Relaxed crystal structures

CuVP2S6 (P1), relaxed in r2SCAN+rVV10:
{"group": "P1", "cell": {"a": 5.961, "b": 6.019, "c": 6.731, "alpha": 81.67, "beta": 73.09, "gamma": 59.56}, "sites": [["Cu", "1a", 0, 0, 0], ["V", "1a", 0.7071, 0.6831, 0.7711], ["P", "1a", 0.3437, 0.3401, 0.9496], ["P", "1a", 0.4522, 0.3355, 0.6113], ["S", "1a", 0.131, 0.3606, 0.5449], ["S", "1a", 0.3557, 0.9927, 0.0442], ["S", "1a", 0.5016, 0.6548, 0.5343], ["S", "1a", 0.6243, 0.3767, 0.0374], ["S", "1a", 0.7949, 0.9993, 0.5304], ["S", "1a", 0.9648, 0.6477, 0.0346]]}

CuVSb2S6 (P1), relaxed in r2SCAN+rVV10:
{"group": "P1", "cell": {"a": 6.343, "b": 6.803, "c": 6.61, "alpha": 80.18, "beta": 70.17, "gamma": 59.16}, "sites": [["Cu", "1a", 0, 0, 0], ["V", "1a", 0.737, 0.6305, 0.9799], ["Sb", "1a", 0.4124, 0.3071, 0.935], ["Sb", "1a", 0.9272, 0.3395, 0.4718], ["S", "1a", 0.1193, 0.4481, 0.7032], ["S", "1a", 0.3361, 0.9585, 0.089], ["S", "1a", 0.5427, 0.6439, 0.7116], ["S", "1a", 0.6944, 0.3581, 0.1818], ["S", "1a", 0.8541, 1.0345, 0.7053], ["S", "1a", 0.9138, 0.7125, 0.1596]]}

AgVP2S6 (P1), relaxed in r2SCAN+rVV10:
{"group": "P1", "cell": {"a": 6.002, "b": 6.088, "c": 6.739, "alpha": 81.8, "beta": 73.37, "gamma": 59.57}, "sites": [["Ag", "1a", 0, 0, 0], ["V", "1a", 0.6093, 0.6968, 1.0005], ["P", "1a", 0.2497, 0.352, 1.1695], ["P", "1a", 0.3594, 0.344, 0.8308], ["S", "1a", 0.0357, 0.388, 0.7546], ["S", "1a", 0.263, 1.0088, 0.2596], ["S", "1a", 0.4289, 0.6469, 0.744], ["S", "1a", 0.5323, 0.3831, 0.2499], ["S", "1a", 0.6927, 1.0057, 0.7465], ["S", "1a", 0.8781, 0.6569, 0.2463]]}

AgVAs2S6 (P1), relaxed in r2SCAN+rVV10:
{"group": "P1", "cell": {"a": 6.134, "b": 6.138, "c": 6.787, "alpha": 81.47, "beta": 72.6, "gamma": 60.6}, "sites": [["Ag", "1a", 0, 0, 0], ["V", "1a", 0.6959, 0.6987, 0.9966], ["As", "1a", 0.29, 0.3446, 1.1823], ["As", "1a", 0.4068, 0.353, 0.8139], ["S", "1a", 0.0711, 0.389, 0.7405], ["S", "1a", 0.3033, 0.9853, 0.2571], ["S", "1a", 0.4684, 0.6779, 0.7507], ["S", "1a", 0.5917, 0.3897, 0.2473], ["S", "1a", 0.754, 0.9874, 0.7327], ["S", "1a", 0.8973, 0.6673, 0.2583]]}

CuVAs2S6 (P1), relaxed in r2SCAN+rVV10:
{"group": "P1", "cell": {"a": 6.1, "b": 6.118, "c": 6.657, "alpha": 79.68, "beta": 71.19, "gamma": 59.91}, "sites": [["Cu", "1a", 0, 0, 0], ["V", "1a", 0.7755, 0.689, 0.6267], ["As", "1a", 0.3918, 0.3405, 0.8317], ["As", "1a", 0.5118, 0.3606, 0.4536], ["S", "1a", 0.1766, 0.3757, 0.3943], ["S", "1a", 0.4064, 0.9698, -0.0926], ["S", "1a", 0.5521, 0.7048, 0.396], ["S", "1a", 0.6936, 0.3802, -0.0929], ["S", "1a", 0.8759, 1.0029, 0.3763], ["S", "1a", 0.9993, 0.6685, -0.0997]]}

CuVP2S6 (P1), relaxed in r2SCAN+rVV10:
{"group": "P1", "cell": {"a": 5.949, "b": 5.977, "c": 6.599, "alpha": 81.03, "beta": 71.7, "gamma": 59.91}, "sites": [["Cu", "1a", 0, 0, 0], ["V", "1a", 0.7808, 0.6797, 0.6182], ["P", "1a", 0.4041, 0.3364, 0.8038], ["P", "1a", 0.5157, 0.3448, 0.4563], ["S", "1a", 0.2041, 0.3551, 0.3871], ["S", "1a", 0.4106, 0.9878, -0.1098], ["S", "1a", 0.5604, 0.6682, 0.3828], ["S", "1a", 0.6873, 0.3717, -0.1137], ["S", "1a", 0.871, 1.0064, 0.3727], ["S", "1a", 1.0266, 0.6478, -0.1151]]}

ZnVAs2S6 (C2), relaxed in r2SCAN+rVV10:
{"group": "C2", "cell": {"a": 6.071, "b": 10.512, "c": 6.753, "beta": 107.87}, "sites": [["V", "2a", 0, 0.333, 0], ["Zn", "2a", 0, 0.6679, 0], ["As", "4c", 0.0653, -0.0005, 0.1856], ["S", "4c", 0.7339, -0.0025, 0.2498], ["S", "4c", 0.2592, 0.1771, 0.248], ["S", "4c", 0.2656, 0.824, 0.2487]]}

ZnVP2S6 (C2), relaxed in r2SCAN+rVV10:
{"group": "C2", "cell": {"a": 5.94, "b": 10.292, "c": 6.729, "beta": 107.05}, "sites": [["V", "2a", 0, 0.333, 0], ["Zn", "2a", 0, 0.6674, 0], ["P", "4c", 0.057, -0.0002, 0.1696], ["S", "4c", 0.7488, -0.001, 0.2458], ["S", "4c", 0.2472, 0.1667, 0.2465], ["S", "4c", 0.25, 0.8338, 0.2467]]}
